Relaxed structures: P3121 BeF2(10-10) on P2/c ScTaO4(010)

1 cell of BeF2(10-10) on 1 of ScTaO4(010), with [1-210] along [100]; the film is strained by +4.5% and −0.1% in the plane and −0.9% along its normal. The learned potential PET-MAD placed the film on the substrate, for up to three pairs of terminations. DFT then relaxed up to 6 Å on each side of the interface, with the rest of the substrate held and the rest of the film rigid, and the same atoms of each slab alone.

The interface (15 Be, 30 F, 32 O, 8 Sc and 8 Ta atoms), relaxed in r2SCAN+rVV10:
93
Lattice="4.8034 0 0 0.1299 5.1068 0 0 0 56" pbc="T T F"
O 3.561 0.28 7.102
O 1.292 2.287 7.101
Sc 4.893 3.837 7.711
Ta 2.425 1.281 8.189
O 3.543 2.829 8.721
O 1.44 4.843 8.726
O 3.469 0.292 9.875
O 1.389 2.269 9.873
Ta 2.499 3.831 10.333
Sc 0.033 1.276 11.092
O 3.742 3.024 11.489
O 1.253 4.637 11.49
O 3.681 0.482 12.767
O 1.187 2.072 12.767
Sc 0.097 3.83 13.122
Ta 2.434 1.277 13.947
O 3.522 2.881 14.355
O 1.476 4.779 14.355
O 3.458 0.328 15.553
O 1.411 2.226 15.553
Ta 2.499 3.83 15.961
Sc 0.032 1.277 16.786
O 3.746 3.035 17.141
O 1.252 4.625 17.141
O 3.681 0.482 18.442
O 1.187 2.072 18.442
Sc 0.097 3.83 18.798
Ta 2.434 1.277 19.622
O 3.522 2.881 20.031
O 1.476 4.779 20.031
O 3.458 0.328 21.228
O 1.411 2.226 21.228
Ta 2.499 3.83 21.637
Sc 0.032 1.277 22.461
O 3.746 3.035 22.817
O 1.252 4.625 22.817
O 3.707 0.496 24.127
O 1.203 2.089 24.106
Sc 4.89 3.82 24.474
Ta 2.439 1.285 25.284
O 1.515 4.769 25.596
O 3.551 2.863 25.778
O 1.352 2.235 26.881
O 3.385 0.368 26.959
Ta 2.396 3.872 27.328
Sc 4.747 1.408 28.037
O 1.072 4.714 28.22
O 3.491 3.054 28.695
F 0.555 1.422 29.947
Be 3.538 3.557 30.272
F 2.554 4.772 30.42
Be 1.018 0.207 30.834
F 4.901 4.168 30.77
F 3.079 2.409 31.219
F 1.251 0.886 32.215
Be 2.289 2.018 32.505
F 1.57 3.285 33.003
F 3.25 1.504 33.599
F 4.416 4.395 34.144
Be 1.034 3.821 34.349
Be 3.311 0.374 34.664
F 2.026 4.884 34.899
F 0.943 2.621 35.326
F 3.872 0.959 35.981
Be 4.82 2.098 36.45
F 3.948 3.281 36.941
F 0.882 1.544 37.599
F 1.99 4.39 38.096
Be 3.415 3.813 38.29
Be 0.897 0.381 38.626
F 4.402 4.9 38.824
F 3.345 2.621 39.287
F 1.47 0.959 39.941
Be 2.418 2.098 40.411
F 1.546 3.281 40.901
F 3.284 1.544 41.559
F 4.392 4.39 42.057
Be 1.014 3.813 42.25
Be 3.299 0.381 42.586
F 2.001 4.9 42.784
F 0.943 2.621 43.247
F 3.863 0.97 43.905
Be 4.815 2.105 44.371
F 3.964 3.298 44.879
F 0.881 1.564 45.528
F 2.078 4.468 46.051
Be 3.483 3.854 46.236
Be 0.946 0.413 46.579
F 4.49 4.888 46.774
F 3.329 2.655 47.232
F 1.453 1.09 47.882
Be 2.104 2.428 48.112
F 1.562 3.468 48.886

The strained slab of P3121 BeF2(10-10) alone (15 Be and 30 F atoms), relaxed in r2SCAN+rVV10:
45
Lattice="4.8034 0 0 0.1299 5.1068 0 0 0 33.6" pbc="T T F"
F 0.878 1.665 7.218
F 2.595 4.665 7.405
Be 1.244 0.479 7.946
Be 3.686 3.899 8.048
F 0.213 4.508 8.163
F 3.375 2.705 8.884
F 1.742 0.817 9.428
Be 2.451 2.057 9.976
F 1.492 3.159 10.471
F 3.327 1.588 11.165
F 4.469 4.438 11.614
Be 1.051 3.779 11.814
Be 3.349 0.393 12.156
F 2.079 4.843 12.307
F 0.931 2.623 12.85
F 3.859 0.961 13.504
Be 4.807 2.1 13.974
F 3.935 3.283 14.464
F 0.87 1.546 15.122
F 1.978 4.392 15.62
Be 3.403 3.815 15.813
Be 0.884 0.383 16.149
F 4.39 4.902 16.347
F 3.332 2.623 16.81
F 1.457 0.961 17.464
Be 2.405 2.1 17.934
F 1.533 3.283 18.424
F 3.271 1.546 19.083
F 4.379 4.392 19.58
Be 1.001 3.815 19.773
Be 3.286 0.383 20.109
F 1.988 4.902 20.308
F 0.931 2.623 20.77
F 3.85 0.972 21.429
Be 4.803 2.107 21.894
F 3.951 3.3 22.402
F 0.868 1.566 23.051
F 2.065 4.47 23.575
Be 3.471 3.856 23.759
Be 0.934 0.415 24.102
F 4.478 4.89 24.297
F 3.316 2.657 24.755
F 1.44 1.092 25.405
Be 2.091 2.43 25.636
F 1.549 3.47 26.409

The interface (15 Be, 30 F, 32 O, 8 Sc and 8 Ta atoms), relaxed in r2SCAN+rVV10:
93
Lattice="4.8034 0 0 0.1299 5.1068 0 0 0 56" pbc="T T F"
O 3.561 0.28 7.254
O 1.292 2.287 7.253
Sc 4.893 3.837 7.863
Ta 2.425 1.281 8.341
O 3.543 2.829 8.874
O 1.44 4.843 8.878
O 3.469 0.292 10.027
O 1.389 2.269 10.025
Ta 2.499 3.831 10.486
Sc 0.033 1.276 11.245
O 3.742 3.024 11.642
O 1.253 4.637 11.643
O 3.681 0.482 12.919
O 1.187 2.072 12.919
Sc 0.097 3.83 13.275
Ta 2.434 1.277 14.099
O 3.522 2.881 14.508
O 1.476 4.779 14.508
O 3.458 0.328 15.705
O 1.411 2.226 15.705
Ta 2.499 3.83 16.113
Sc 0.032 1.277 16.938
O 3.746 3.035 17.293
O 1.252 4.625 17.293
O 3.681 0.482 18.595
O 1.187 2.072 18.595
Sc 0.097 3.83 18.95
Ta 2.434 1.277 19.774
O 3.522 2.881 20.183
O 1.476 4.779 20.183
O 3.458 0.328 21.38
O 1.411 2.226 21.38
Ta 2.499 3.83 21.789
Sc 0.032 1.277 22.613
O 3.746 3.035 22.969
O 1.252 4.625 22.969
O 1.204 2.084 24.248
O 3.695 0.494 24.288
Sc 4.898 3.827 24.619
Ta 2.445 1.316 25.442
O 1.48 4.805 25.808
O 3.51 2.908 25.858
O 1.319 2.265 27.004
O 3.435 0.373 27.129
Ta 2.405 3.909 27.446
Sc 0.072 1.345 28.287
O 1.197 4.698 28.562
O 3.473 2.896 28.691
F 1.316 1.961 29.841
Be 2.756 2.433 30.025
F 3.7 1.184 30.463
F 2.761 3.479 31.145
F 0.541 4.729 31.724
Be 4.125 0.706 31.915
Be 1.951 4.259 32.197
F 2.775 0.311 32.585
F 4.724 1.781 32.838
F 1.721 3.36 33.414
Be 0.534 2.595 34.004
F 4.243 3.552 34.542
F 1.105 1.775 35.188
F 2.213 4.622 35.685
Be 3.638 4.045 35.878
Be 1.12 0.612 36.215
F 4.495 0.024 36.413
F 3.568 2.853 36.875
F 1.693 1.191 37.53
Be 2.641 2.329 37.999
F 1.769 3.512 38.49
F 3.507 1.775 39.148
F 4.615 4.622 39.645
Be 1.237 4.045 39.838
Be 3.522 0.612 40.175
F 2.094 0.024 40.373
F 1.166 2.853 40.836
F 4.095 1.191 41.49
Be 0.239 2.329 41.959
F 4.171 3.512 42.45
F 1.105 1.775 43.108
F 2.213 4.622 43.606
Be 3.639 4.03 43.803
Be 1.12 0.614 44.135
F 4.637 5.103 44.359
F 3.559 2.826 44.785
F 1.656 1.231 45.45
Be 2.619 2.342 45.927
F 1.906 3.58 46.468
F 3.524 1.703 47.04
Be 3.804 0.5 47.866
F 0.504 5.105 47.887
Be 1.575 3.935 47.99
F 2.881 4.763 48.461
F 1.195 2.772 48.746

The strained slab of P3121 BeF2(10-10) alone (15 Be and 30 F atoms), relaxed in r2SCAN+rVV10:
45
Lattice="4.8034 0 0 0.1299 5.1068 0 0 0 33.6" pbc="T T F"
F 1.423 1.036 7.352
Be 2.197 2.021 7.982
F 1.789 3.455 8.19
F 3.426 1.699 8.813
F 4.663 4.611 9.38
Be 1.273 4.037 9.525
Be 3.554 0.573 9.88
F 2.274 5.066 10.115
F 1.17 2.809 10.506
F 4.093 1.209 11.184
Be 0.248 2.334 11.655
F 4.199 3.533 12.147
F 1.123 1.791 12.806
F 2.231 4.638 13.303
Be 3.656 4.061 13.496
Be 1.138 0.628 13.833
F 4.513 0.041 14.031
F 3.586 2.869 14.493
F 1.711 1.207 15.148
Be 2.659 2.345 15.617
F 1.787 3.529 16.108
F 3.525 1.791 16.766
F 4.633 4.638 17.264
Be 1.255 4.061 17.457
Be 3.54 0.628 17.793
F 2.112 0.041 17.991
F 1.184 2.869 18.454
F 4.113 1.207 19.108
Be 0.257 2.345 19.578
F 4.189 3.529 20.068
F 1.123 1.791 20.727
F 2.231 4.638 21.224
Be 3.656 4.047 21.421
Be 1.139 0.63 21.753
F 4.525 0.013 21.977
F 3.577 2.842 22.403
F 1.674 1.248 23.068
Be 2.637 2.358 23.545
F 1.924 3.596 24.086
F 3.542 1.72 24.658
F 0.393 0.015 25.505
Be 3.822 0.516 25.484
Be 1.592 3.951 25.608
F 2.899 4.779 26.08
F 1.213 2.788 26.364
